Relaxed structures from a DFT study of perovskite SrTiO3 with 1 Mg for Ti and 2 La for Sr in 8 formula units; lowest arrangement found, stress-free

They can include metastable forms, forms that only their symmetry keeps from distorting, and reference structures, such as a clean host or a free molecule. Many lattices were held, and may come from another functional. Learned potentials proposed many of the starting structures, and made any amorphous part.

A crystal, started in the perovskite structure (2 La, 1 Mg, 24 O, 6 Sr and 7 Ti atoms), loosely relaxed in PBEsol with the lattice free:
40
Lattice="7.8205 0.0249 0.0022 0.0248 7.8019 -0.0019 0.0022 -0.0019 7.7621" pbc="T T T"
O 1.769 1.75 0.021
O 5.741 5.606 0.021
O 2.173 6.057 0
O 6.083 2.187 0.081
O 1.863 3.908 1.677
O 0.037 5.869 1.707
O 3.903 2.023 1.792
O 5.841 7.79 1.756
Ti 1.938 1.885 1.982
Ti 5.82 1.915 1.965
Ti 1.914 5.803 1.969
Ti 5.818 5.842 1.982
O 0.027 1.934 2.126
O 3.94 5.771 2.14
O 6.025 3.922 2.151
O 2.038 7.799 2.176
O 5.751 1.812 3.821
Sr 7.783 0.036 3.949
O 2.066 2.221 3.867
Sr 3.974 3.837 3.947
O 1.733 5.579 3.873
O 6.113 6 3.867
Sr 3.952 0.012 3.951
La 7.772 3.818 3.962
O 6.01 3.965 5.629
O 3.918 5.783 5.634
O 1.992 7.777 5.6
O 0.069 1.98 5.651
Mg 5.856 1.941 5.842
Ti 1.972 1.9 5.859
Ti 1.948 5.834 5.883
Ti 5.83 5.866 5.856
O 3.834 1.989 5.968
O 0.04 5.83 6.044
O 5.86 7.723 6.002
O 1.877 3.912 6.075
Sr 7.741 0.026 7.748
Sr 3.889 3.858 7.749
Sr 3.912 0.041 7.752
La 7.748 3.869 7.756

A crystal, started in the perovskite structure (2 La, 1 Mg, 24 O, 6 Sr and 7 Ti atoms), relaxed in PBEsol with the lattice free:
40
Lattice="7.7792 0.0095 -0.0037 0.0096 7.8216 0.0151 -0.0037 0.015 7.791" pbc="T T T"
O 1.704 1.904 0.004
Sr 7.732 7.809 0.013
O 6.085 1.969 0.064
O 0.022 5.664 1.677
O 3.878 1.803 1.759
O 2.12 3.945 1.808
Ti 5.798 1.911 1.949
O 5.699 3.956 1.861
O 1.748 0.026 2.036
Ti 1.929 1.895 1.97
Ti 1.919 5.808 1.973
Ti 5.78 5.847 1.96
O 6.034 7.83 2.018
O 0.023 2.248 2.116
O 3.903 6.054 2.174
O 5.711 2.099 3.812
Sr 3.911 0.077 3.923
O 2.092 2.12 3.858
Sr 3.9 3.89 3.891
O 1.694 5.728 3.877
O 6.109 5.762 3.874
La 7.715 3.83 4.002
Sr 7.738 7.815 3.987
O 0.065 1.903 5.613
O 3.887 5.707 5.628
O 2.085 7.826 5.729
Mg 5.82 1.964 5.839
O 5.716 7.765 5.764
Ti 1.955 1.926 5.862
O 6.094 3.996 5.916
Ti 1.919 5.874 5.897
Ti 5.781 5.906 5.857
O 3.808 2.119 5.998
O 1.728 3.947 5.953
O 0.032 6.011 6.057
Sr 3.909 0.046 7.724
Sr 3.902 3.902 7.746
La 7.707 3.829 7.782
O 5.644 5.94 7.798
O 2.174 5.994 7.779

A crystal, started in the perovskite structure (2 La, 1 Mg, 24 O, 6 Sr and 7 Ti atoms), relaxed in r2SCAN+rVV10 with the lattice free:
40
Lattice="7.8093 0.0204 -0.0025 0.0205 7.836 0.0039 -0.0025 0.004 7.777" pbc="T T T"
O 1.733 1.847 0.002
O 5.684 5.756 0.004
O 6.079 2.134 0.055
O 1.983 3.945 1.735
O 0.03 5.796 1.677
O 3.895 1.936 1.757
O 5.937 7.843 1.829
Ti 5.821 1.933 1.945
Ti 1.932 5.839 1.946
Ti 1.946 1.907 1.955
Ti 5.816 5.881 1.953
O 1.892 0.02 2.097
O 0.023 2.086 2.119
O 5.878 3.96 2.052
O 3.926 5.935 2.159
O 5.733 1.914 3.809
Sr 3.929 0.06 3.928
Sr 7.755 0.062 3.929
O 2.091 2.171 3.856
Sr 3.943 3.892 3.925
La 7.737 3.872 3.945
O 1.709 5.682 3.868
O 6.137 5.957 3.859
O 0.063 2.05 5.637
O 3.905 5.871 5.603
O 5.95 4 5.708
O 1.947 7.835 5.658
Ti 1.973 1.926 5.838
Mg 5.846 1.965 5.828
Ti 5.828 5.917 5.837
Ti 1.955 5.875 5.863
O 5.883 7.779 5.915
O 3.829 1.979 5.977
O 1.916 3.951 6.003
O 0.035 5.84 6.061
Sr 3.938 0.034 7.736
Sr 3.923 3.874 7.735
La 7.753 3.865 7.737
Sr 7.777 7.853 7.74
O 2.181 6.055 7.763

A crystal, started in the perovskite structure (2 La, 1 Mg, 24 O, 6 Sr and 7 Ti atoms), relaxed in LDA with the lattice free:
40
Lattice="7.7055 0.0207 -0.0014 0.0208 7.773 0.004 -0.0014 0.0041 7.6831" pbc="T T T"
O 1.639 1.866 0.004
O 5.551 5.74 0.008
O 6.064 2.087 0.054
O 0.022 5.757 1.612
O 3.84 1.927 1.667
O 1.935 3.903 1.755
O 5.847 7.776 1.836
Ti 1.926 1.908 1.926
Ti 5.749 1.926 1.92
Ti 1.923 5.812 1.909
Ti 5.753 5.84 1.923
O 1.874 0.01 2.046
O 5.814 3.921 1.998
O 0.018 2.047 2.163
O 3.868 5.87 2.194
O 5.587 1.924 3.767
O 2.133 2.116 3.814
O 1.631 5.665 3.832
O 6.108 5.877 3.819
Sr 3.874 0.07 3.878
Sr 7.654 0.068 3.876
La 7.643 3.848 3.888
Sr 3.899 3.867 3.874
O 0.061 2.032 5.501
O 3.851 5.828 5.49
O 1.914 7.768 5.624
O 5.87 3.966 5.67
Ti 1.945 1.919 5.766
Mg 5.771 1.951 5.759
Ti 1.931 5.832 5.77
Ti 5.759 5.868 5.761
O 5.814 7.721 5.821
O 1.89 3.913 5.904
O 3.782 1.956 5.974
O 0.031 5.786 6.05
Sr 3.89 0.03 7.636
La 7.66 3.844 7.644
Sr 3.869 3.852 7.639
Sr 7.672 7.793 7.647
O 2.204 5.965 7.679
